Relaxed crystal structures

Ba3Fe2O5Te (P4/mmm), relaxed in r2SCAN:
{"group": "P4/mmm", "cell": {"a": 4.048, "c": 12.009}, "sites": [["Ba", "1a", 0, 0, 0], ["Ba", "2g", 0, 0, 0.3276], ["Fe", "2h", 0.5, 0.5, 0.156], ["O", "1c", 0.5, 0.5, 0], ["O", "4i", 0, 0.5, 0.1792], ["Te", "1d", 0.5, 0.5, 0.5]]}

Ba2Fe2O5 (R-3m), relaxed in r2SCAN:
{"group": "R-3m", "cell": {"a": 5.776, "c": 15.402}, "sites": [["Ba", "3a", 0, 0, 0], ["Ba", "3b", 0, 0, 0.5], ["Fe", "6c", 0, 0, 0.2221], ["O", "6c", 0, 0, 0.3376], ["O", "9d", 0.5, 0, 0.5]]}

Ba2Fe2O5 (Cm), relaxed in r2SCAN:
{"group": "Cm", "cell": {"a": 10.096, "b": 5.778, "c": 5.979, "beta": 123.95}, "sites": [["Ba", "2a", 0, 0, 0], ["Ba", "2a", 0.489, 0, 0.5031], ["Fe", "2a", 0.2046, 0, 0.6709], ["Fe", "2a", 0.7572, 0, 0.3314], ["O", "2a", 0.2549, 0, 0.0103], ["O", "2a", 0.5758, 0, 1.0018], ["O", "2a", 0.973, 0, 0.4377], ["O", "4b", 0.2527, 0.2543, 0.5357]]}

Ba2Fe2O5 (C2), relaxed in r2SCAN:
{"group": "C2", "cell": {"a": 10.086, "b": 5.805, "c": 6.013, "beta": 124.55}, "sites": [["Ba", "2a", 0, 0, 0], ["Ba", "2b", 0, 0.4753, 0.5], ["Fe", "4c", 0.223, 0.5133, 0.1691], ["O", "2a", 0, 0.4988, 0], ["O", "4c", 0.1672, 0.1314, 0.4962], ["O", "4c", 0.2288, 0.7414, 0.9428]]}

Ba2Fe2O5 (C2), relaxed in r2SCANh:
{"group": "C2", "cell": {"a": 10.094, "b": 5.8, "c": 6.006, "beta": 124.51}, "sites": [["Ba", "2a", 0, 0, 0], ["Ba", "2b", 0, 0.4749, 0.5], ["Fe", "4c", 0.2229, 0.5131, 0.1692], ["O", "2a", 0, 0.499, 0], ["O", "4c", 0.1667, 0.1308, 0.4961], ["O", "4c", 0.2283, 0.7408, 0.9418]]}

BaFe3O6 (C2/m), relaxed in r2SCAN:
{"group": "C2/m", "cell": {"a": 5.226, "b": 8.746, "c": 6.577, "beta": 106.82}, "sites": [["Ba", "2c", 0, 0, 0.5], ["Fe", "2b", 0, 0.5, 0], ["Fe", "4g", 0, 0.1622, 0], ["O", "4i", 0.2151, 0, 0.1773], ["O", "8j", 0.2132, 0.344, 0.1564]]}

Ba2Fe2O5 (Imma), relaxed in r2SCAN:
{"group": "Imma", "cell": {"a": 5.771, "b": 15.52, "c": 5.86}, "sites": [["Ba", "8h", 0, 0.1167, 0.5004], ["Fe", "4a", 0, 0, 0], ["Fe", "4e", 0, 0.25, 0.0526], ["O", "4c", 0.25, 0.25, 0.25], ["O", "8g", 0.25, 0.0074, 0.25], ["O", "8h", 0, 0.1378, 0.9479]]}

Ba2Fe2O5 (C2/c), relaxed in r2SCAN:
{"group": "C2/c", "cell": {"a": 10.015, "b": 5.763, "c": 12.238, "beta": 122.93}, "sites": [["Ba", "4e", 0, -0.0171, 0.25], ["Ba", "4b", 0, 0.5, 0], ["Fe", "8f", 0.222, 0.4847, 0.3329], ["O", "4e", 0, 0.476, 0.25], ["O", "8f", 0.3383, 0.5112, 0.5054], ["O", "8f", 0.239, 0.721, 0.2351]]}

Ba2Fe2O5 (Pbam), relaxed in r2SCAN:
{"group": "Pbam", "cell": {"a": 5.793, "b": 11.447, "c": 3.868}, "sites": [["Ba", "4g", 0.2574, 0.3735, 0], ["Fe", "4h", 0.2193, 0.1355, 0.5], ["O", "2b", 0, 0, 0.5], ["O", "4g", 0.28, 0.1096, 0], ["O", "4h", -0.0017, 0.2564, 0.5]]}

Ba3Fe2O6 (Cm), relaxed in r2SCAN:
{"group": "Cm", "cell": {"a": 11.003, "b": 5.586, "c": 7.078, "beta": 82.97}, "sites": [["Ba", "2a", 0, 0, 0], ["Ba", "2a", 0.3415, 0, 0.3527], ["Ba", "2a", 0.665, 0, 0.6961], ["Fe", "2a", 0.7054, 0, 0.1562], ["Fe", "2a", 0.3077, 0, 0.8398], ["O", "2a", 0.7877, 0, 0.3677], ["O", "2a", 0.171, 0, 0.7056], ["O", "2a", 0.5428, 0, 0.119], ["O", "2a", 0.4441, 0, 0.6665], ["O", "4b", 0.285, 0.2542, 0.0094]]}

Ba3Fe2O6 (Imm2), relaxed in r2SCAN:
{"group": "Imm2", "cell": {"a": 3.883, "b": 3.983, "c": 22.132}, "sites": [["Ba", "2a", 0, 0, 0], ["Ba", "2a", 0, 0, 0.1744], ["Ba", "2a", 0, 0, 0.3685], ["Fe", "2a", 0, 0, 0.5754], ["Fe", "2a", 0, 0, 0.7803], ["O", "2a", 0, 0, 0.4866], ["O", "2a", 0, 0, 0.7018], ["O", "2a", 0, 0, 0.8645], ["O", "2b", 0, 0.5, 0.0877], ["O", "2b", 0, 0.5, 0.2832], ["O", "2b", 0, 0.5, 0.5872]]}
